Relaxed structures: I4/mmm In(101) on P63/mmc WSe2(0001)

1 cell of In(101) on 1 of WSe2(0001), with [1-1-1] along [11-20]; the film is strained by −0.2% and −0.9% in the plane and +1.1% along its normal. The learned potential PET-MAD placed the film on the substrate, for up to three pairs of terminations. DFT then relaxed up to 6 Å on each side of the interface, with the rest of the substrate held and the rest of the film rigid, and the same atoms of each slab alone.

The slab of P63/mmc WSe2(0001) alone (8 Se and 4 W atoms), relaxed in r2SCAN+rVV10:
12
Lattice="3.2993 0 0 -1.6497 2.8573 0 0 0 38.4" pbc="T T F"
Se 1.656 0.946 7.626
W 0.004 1.898 9.289
Se 1.653 0.945 10.95
Se 0 1.905 14.266
W 1.65 0.952 15.932
Se 0 1.905 17.598
Se 1.65 0.952 20.808
W 0 1.905 22.474
Se 1.65 0.952 24.14
Se -0.004 1.918 27.447
W 1.645 0.967 29.11
Se -0.004 1.919 30.774

The strained slab of I4/mmm In(101) alone (5 In atoms), relaxed in r2SCAN+rVV10:
5
Lattice="3.2993 0 0 -1.6497 2.8573 0 0 0 24" pbc="T T F"
In 0.294 2.52 6.663
In 2.243 1.405 9.369
In 0.507 0.523 11.985
In 0.53 2.434 14.646
In 2.2 1.497 17.368
